Relaxed structures: P42/mnm Ti2N(210) on Im-3m W(110)

2 cells of Ti2N(210) on 10 of W(110), with [001] along [001]; the film is strained by +4.5% and +1.2% in the plane and −1.7% along its normal. The learned potential PET-MAD placed the film on the substrate, for up to three pairs of terminations. DFT then relaxed up to 6 Å on each side of the interface, with the rest of the substrate held and the rest of the film rigid, and the same atoms of each slab alone.

The interface (24 N, 48 Ti and 60 W atoms), relaxed in r2SCAN+rVV10:
132
Lattice="1.8238 2.5792 0 -18.2376 12.8959 0 0 0 38.4" pbc="T T F"
W -1.823 1.292 7.005
W 0.913 1.292 7.005
W -5.47 3.872 7.005
W -2.735 3.871 7.005
W -9.118 6.451 7.005
W -6.382 6.451 7.005
W -12.765 9.03 7.005
W -10.03 9.03 7.005
W -16.413 11.609 7.005
W -13.677 11.609 7.005
W 0.001 0.001 9.156
W -3.646 2.58 9.156
W -0.911 2.58 9.156
W -7.294 5.16 9.156
W -4.558 5.16 9.156
W -10.941 7.739 9.156
W -8.206 7.739 9.156
W -14.589 10.318 9.156
W -11.853 10.318 9.156
W -15.501 12.897 9.156
W -1.824 1.29 11.384
W 0.912 1.29 11.384
W -5.471 3.869 11.384
W -2.736 3.869 11.384
W -9.119 6.448 11.384
W -6.383 6.448 11.384
W -12.766 9.027 11.384
W -10.031 9.027 11.384
W -16.414 11.606 11.384
W -13.678 11.606 11.384
W -0.911 2.568 13.611
W -4.582 5.135 13.633
W -1.839 5.142 13.613
W -10.931 7.742 13.611
W -8.202 7.718 13.617
W -5.483 7.709 13.629
W -14.575 10.347 13.633
W -11.844 10.338 13.613
W -18.217 12.899 13.617
W -15.479 12.917 13.629
W -2.764 3.811 15.829
W 0.008 3.862 15.833
W -10.021 9.023 15.833
W -7.285 8.996 15.835
W -12.721 9.075 15.829
W -17.292 14.188 15.836
W -6.418 6.372 15.913
W -3.707 6.388 15.872
W -16.352 11.667 15.913
W -13.64 11.684 15.871
W 1.716 2.562 17.983
W -1.79 5.106 17.992
W -8.225 7.848 17.983
W -11.793 10.305 17.993
W -0.982 2.465 18.116
W -4.63 4.961 18.112
W -10.857 7.844 18.114
W -14.426 10.453 18.112
W -5.632 7.442 18.278
W -15.274 13.149 18.277
Ti -8.328 6.763 20.242
Ti -17.354 13.348 20.241
Ti -2.966 4.952 20.299
Ti -12.031 11.473 20.299
N -6.107 7.31 20.426
N -15.305 13.646 20.426
Ti -0.185 3.308 20.526
Ti -9.557 9.398 20.526
Ti -5.877 5.263 20.698
Ti -15.122 11.534 20.697
N -4.317 4.015 21.545
N -13.424 10.481 21.545
Ti -2.686 2.92 22.286
Ti -11.847 9.308 22.287
Ti -6.554 7.573 22.405
Ti -15.701 13.982 22.404
N -0.619 3.405 22.587
N -9.792 9.777 22.587
Ti -3.808 5.617 22.832
Ti -12.94 12.046 22.832
Ti -0.421 1.333 22.922
Ti -9.596 7.7 22.922
N -7.939 6.592 23.675
N -17.061 13.035 23.675
Ti -6.317 5.452 24.376
Ti -15.445 11.888 24.376
Ti -1.147 3.742 24.551
Ti -10.286 10.161 24.551
N -4.281 5.945 24.789
N -13.406 12.385 24.789
Ti -7.406 8.14 24.986
Ti -16.52 14.595 24.986
Ti -4.082 3.866 25.257
Ti -13.201 10.314 25.257
N -2.455 2.711 25.868
N -11.574 9.159 25.868
Ti -0.825 1.553 26.475
Ti -9.944 8.001 26.475
Ti -4.84 6.333 26.706
Ti -13.959 12.781 26.706
N 1.195 2.064 26.952
N -7.924 8.512 26.952
Ti -1.969 4.302 27.165
Ti -11.087 10.75 27.165
Ti -7.725 6.436 27.347
Ti -16.844 12.884 27.347
N -6.106 5.292 27.994
N -15.225 11.74 27.994
Ti 0.736 2.386 28.889
Ti -4.538 4.185 28.936
Ti -8.382 8.834 28.889
Ti -13.657 10.633 28.936
N -2.42 4.622 29.12
N -11.539 11.07 29.12
Ti -5.677 6.923 29.252
Ti -14.796 13.37 29.252
Ti -2.131 2.48 29.362
Ti -11.25 8.928 29.362
N -0.602 1.397 30.249
N -9.721 7.845 30.249
Ti -8.093 6.693 30.814
Ti -17.212 13.141 30.814
Ti -2.543 4.713 31.099
Ti -11.661 11.161 31.099
N -4.341 4.05 31.297
N -6.03 7.167 31.324
N -13.459 10.498 31.297
N -15.149 13.615 31.324
Ti -0.135 3.003 31.393
Ti -5.909 5.148 31.41
Ti -9.254 9.451 31.393
Ti -15.028 11.596 31.41

The strained slab of P42/mnm Ti2N(210) alone (24 N and 48 Ti atoms), relaxed in r2SCAN+rVV10:
72
Lattice="1.8238 2.5792 0 -18.2376 12.8959 0 0 0 25.6" pbc="T T F"
Ti -8.164 6.753 7.181
Ti -17.284 13.201 7.181
Ti -2.918 4.978 7.29
N -6.173 7.28 7.3
Ti -12.037 11.426 7.29
N -15.293 13.728 7.3
Ti -0.233 3.079 7.634
Ti -9.351 9.527 7.634
Ti -5.945 5.184 7.777
Ti -15.063 11.632 7.777
N -4.274 4.003 8.405
N -13.393 10.451 8.405
Ti -2.646 2.851 9.172
Ti -11.764 9.299 9.172
Ti -6.551 7.547 9.361
Ti -15.67 13.995 9.361
N -0.585 3.328 9.567
N -9.704 9.776 9.567
Ti -3.748 5.566 9.77
Ti -12.867 12.014 9.77
Ti -0.373 1.243 9.926
Ti -9.491 7.691 9.926
N -7.884 6.554 10.665
N -17.003 13.002 10.665
Ti -6.268 5.412 11.309
Ti -15.386 11.86 11.309
Ti -1.114 3.702 11.502
Ti -10.233 10.15 11.502
N -4.238 5.913 11.727
N -13.357 12.361 11.727
Ti -7.352 8.112 11.951
Ti -16.471 14.56 11.951
Ti -4.044 3.844 12.207
Ti -13.163 10.292 12.207
N -2.417 2.689 12.818
N -11.536 9.137 12.818
Ti -0.787 1.531 13.425
Ti -9.906 7.979 13.425
Ti -4.802 6.311 13.657
Ti -13.921 12.759 13.657
N 1.232 2.042 13.902
N -7.886 8.491 13.902
Ti -1.931 4.28 14.115
Ti -11.05 10.728 14.115
Ti -7.687 6.414 14.297
Ti -16.806 12.862 14.297
N -6.069 5.27 14.944
N -15.188 11.718 14.944
Ti 0.774 2.364 15.839
Ti -8.345 8.812 15.839
Ti -4.5 4.163 15.887
Ti -13.619 10.611 15.887
N -2.382 4.6 16.07
N -11.501 11.048 16.07
Ti -5.639 6.9 16.202
Ti -14.758 13.348 16.202
Ti -2.093 2.458 16.312
Ti -11.212 8.906 16.312
N -0.564 1.375 17.199
N -9.683 7.823 17.199
Ti -8.055 6.671 17.765
Ti -17.174 13.119 17.765
Ti -2.505 4.691 18.049
Ti -11.624 11.139 18.049
N -4.303 4.028 18.247
N -13.422 10.476 18.247
Ti -0.098 2.981 18.344
N -5.992 7.145 18.274
Ti -9.216 9.429 18.344
N -15.111 13.593 18.274
Ti -5.871 5.126 18.36
Ti -14.99 11.574 18.36

The interface (24 N, 48 Ti and 60 W atoms), relaxed in r2SCAN+rVV10:
132
Lattice="1.8238 2.5792 0 -18.2376 12.8959 0 0 0 38.4" pbc="T T F"
W -1.823 1.292 6.951
W 0.913 1.292 6.951
W -5.47 3.872 6.951
W -2.735 3.871 6.951
W -9.118 6.451 6.951
W -6.382 6.451 6.951
W -12.765 9.03 6.951
W -10.03 9.03 6.951
W -16.413 11.609 6.951
W -13.677 11.609 6.951
W 0.001 0.001 9.102
W -3.646 2.58 9.102
W -0.911 2.58 9.102
W -7.294 5.16 9.102
W -4.558 5.16 9.102
W -10.941 7.739 9.102
W -8.206 7.739 9.102
W -14.589 10.318 9.102
W -11.853 10.318 9.102
W -15.501 12.897 9.102
W -1.824 1.29 11.33
W 0.912 1.29 11.33
W -5.471 3.869 11.33
W -2.736 3.869 11.33
W -9.119 6.448 11.33
W -6.383 6.448 11.33
W -12.766 9.027 11.33
W -10.031 9.027 11.33
W -16.414 11.606 11.33
W -13.678 11.606 11.33
W -0.939 2.562 13.582
W 1.81 2.569 13.553
W -4.561 5.129 13.567
W -1.84 5.13 13.583
W -7.286 5.157 13.556
W -10.935 7.768 13.582
W -8.203 7.753 13.553
W -14.563 10.327 13.567
W -11.834 10.341 13.583
W -15.498 12.888 13.556
W 0.883 1.252 15.754
W -0.059 3.823 15.819
W -6.37 6.447 15.771
W -3.641 6.416 15.8
W -9.094 6.487 15.753
W -10.008 9.098 15.819
W -13.646 11.61 15.8
W -14.585 14.173 15.771
W -2.773 3.791 15.877
W -12.706 9.088 15.877
W -8.19 7.714 17.917
W -18.21 12.887 17.917
W -4.633 5.121 17.957
W -7.309 5.264 17.987
W -14.579 10.399 17.956
W -15.606 12.872 17.987
W -0.929 2.412 18.088
W -10.791 7.809 18.088
W -1.962 4.854 18.241
W -11.614 10.548 18.241
N -5.968 4.919 19.589
N -14.837 11.723 19.589
Ti 0.902 2.113 20.293
Ti -4.289 4.048 20.319
Ti -8.076 8.761 20.293
Ti -13.456 10.429 20.319
N -2.25 4.58 20.459
Ti -5.705 6.71 20.544
N -11.454 10.909 20.459
Ti -14.613 13.456 20.544
Ti -2.017 2.445 20.676
Ti -11.187 8.822 20.677
N -0.451 1.21 21.541
N -9.5 7.758 21.541
Ti -7.932 6.565 22.335
Ti -17.043 13.025 22.335
Ti -2.64 4.806 22.477
Ti -11.797 11.2 22.477
N -5.878 7.035 22.636
N -14.977 13.51 22.636
Ti 0.069 2.83 22.85
Ti -9.03 9.307 22.85
Ti -5.671 4.955 23.06
Ti -14.772 11.429 23.06
N -4.019 3.822 23.752
N -13.153 10.249 23.752
Ti -2.415 2.677 24.422
Ti -11.538 9.12 24.422
Ti -6.406 7.418 24.597
Ti -15.515 13.88 24.598
N -0.377 3.169 24.829
N -9.497 9.615 24.829
Ti -3.475 5.355 25.07
Ti -12.594 11.803 25.07
Ti -0.199 1.11 25.297
Ti -9.318 7.558 25.297
N -7.691 6.403 25.908
N -16.809 12.851 25.908
Ti -6.061 5.244 26.515
Ti -15.179 11.692 26.515
Ti -0.957 3.577 26.747
Ti -10.076 10.025 26.747
N -4.062 5.768 26.989
N -13.181 12.216 26.989
Ti -7.172 7.971 27.218
Ti -16.291 14.419 27.218
Ti -3.865 3.694 27.427
Ti -12.984 10.142 27.427
N -2.239 2.546 28.018
N -11.358 8.994 28.018
Ti -0.638 1.416 28.799
Ti -9.757 7.864 28.799
Ti -4.562 6.122 28.942
Ti -13.681 12.57 28.942
N -7.715 8.356 29.142
N -16.834 14.804 29.142
Ti -1.747 4.131 29.31
Ti -10.865 10.579 29.31
Ti -7.481 6.253 29.51
Ti -16.6 12.701 29.51
N -5.888 5.125 30.319
N -15.007 11.573 30.319
Ti -4.195 3.925 30.843
Ti -13.314 10.373 30.843
Ti 1.105 2.12 31.113
Ti -8.014 8.568 31.113
N -2.111 4.385 31.363
N -11.23 10.833 31.363
Ti -1.96 2.348 31.479
Ti -5.395 6.713 31.46
Ti -11.079 8.796 31.479
Ti -14.514 13.161 31.46

The strained slab of P42/mnm Ti2N(210) alone (24 N and 48 Ti atoms), relaxed in r2SCAN+rVV10:
72
Lattice="1.8238 2.5792 0 -18.2376 12.8959 0 0 0 25.6" pbc="T T F"
N -5.782 5.051 6.878
N -14.9 11.499 6.878
Ti -4.245 3.965 7.149
Ti -13.364 10.413 7.149
Ti 0.964 2.217 7.274
N -2.273 4.506 7.266
Ti -8.155 8.665 7.274
N -11.392 10.954 7.266
Ti -5.605 6.861 7.475
Ti -14.723 13.309 7.475
Ti -2.047 2.411 7.772
Ti -11.166 8.859 7.772
N -0.404 1.25 8.4
N -9.523 7.698 8.4
Ti -7.942 6.58 9.224
Ti -17.061 13.028 9.224
Ti -2.65 4.772 9.356
Ti -11.769 11.22 9.356
N -5.845 7.031 9.485
N -14.964 13.479 9.485
Ti 0.112 2.82 9.755
Ti -9.007 9.268 9.755
Ti -5.622 4.939 9.892
Ti -14.741 11.387 9.892
N -4.009 3.798 10.647
N -13.128 10.246 10.647
Ti -2.394 2.657 11.28
Ti -11.513 9.105 11.28
Ti -6.355 7.392 11.464
Ti -15.474 13.84 11.464
N -0.359 3.154 11.708
N -9.478 9.602 11.708
Ti -3.455 5.34 11.947
Ti -12.574 11.788 11.947
Ti -0.179 1.095 12.175
Ti -9.297 7.542 12.175
N -7.67 6.388 12.785
N -16.789 12.836 12.785
Ti -6.04 5.229 13.393
Ti -15.159 11.677 13.393
Ti -0.937 3.562 13.624
Ti -10.055 10.01 13.624
N -4.041 5.752 13.866
N -13.16 12.2 13.866
Ti -7.152 7.956 14.095
Ti -16.27 14.404 14.095
Ti -3.845 3.679 14.304
Ti -12.964 10.127 14.304
N -2.219 2.531 14.895
N -11.337 8.979 14.895
Ti -0.618 1.401 15.676
Ti -9.737 7.849 15.676
Ti -4.542 6.107 15.819
Ti -13.66 12.555 15.819
N -7.695 8.341 16.02
N -16.814 14.789 16.02
Ti -1.726 4.116 16.188
Ti -10.845 10.564 16.188
Ti -7.461 6.238 16.387
Ti -16.58 12.686 16.387
N -5.868 5.11 17.196
N -14.986 11.558 17.196
Ti -4.175 3.91 17.721
Ti -13.293 10.358 17.721
Ti 1.125 2.105 17.991
Ti -7.994 8.553 17.991
N -2.091 4.37 18.24
N -11.21 10.818 18.24
Ti -5.375 6.698 18.337
Ti -14.493 13.146 18.337
Ti -1.939 2.333 18.356
Ti -11.058 8.781 18.356
